Relaxed crystal structures

Cu2HgSiTe3S (Cm), relaxed in HSE06:
{"group": "Cm", "cell": {"a": 8.465, "b": 8.528, "c": 7.072, "beta": 125.71}, "sites": [["Cu", "4b", 0, 0.2227, 0], ["Hg", "2a", 0.5103, 0, 0.4825], ["Si", "2a", 0.0084, 0, 0.4546], ["Te", "2a", 0.6388, 0, 0.1919], ["Te", "4b", 0.1272, 0.2247, 0.741], ["S", "2a", 0.1026, 0, 0.2309]]}

SiTeS (C2/m), relaxed in HSE06:
{"group": "I2/m", "cell": {"a": 11.581, "b": 6.023, "c": 6.631, "beta": 83.71}, "sites": [["Si", "4g", 0, 0.2339, 0], ["S", "4i", 0.0913, 0, 0.1671], ["Te", "4i", 0.1246, 0.5, 0.7825]]}

SiTeS (P-1), relaxed in HSE06:
{"group": "P-1", "cell": {"a": 6.983, "b": 6.026, "c": 6.621, "alpha": 82.49, "beta": 109.95, "gamma": 64.54}, "sites": [["Si", "2i", -0.0002, 0.2339, -0.0002], ["S", "2i", 0.1885, 0.8683, 0.265], ["Te", "2i", 0.2508, 0.3882, 0.9084]]}
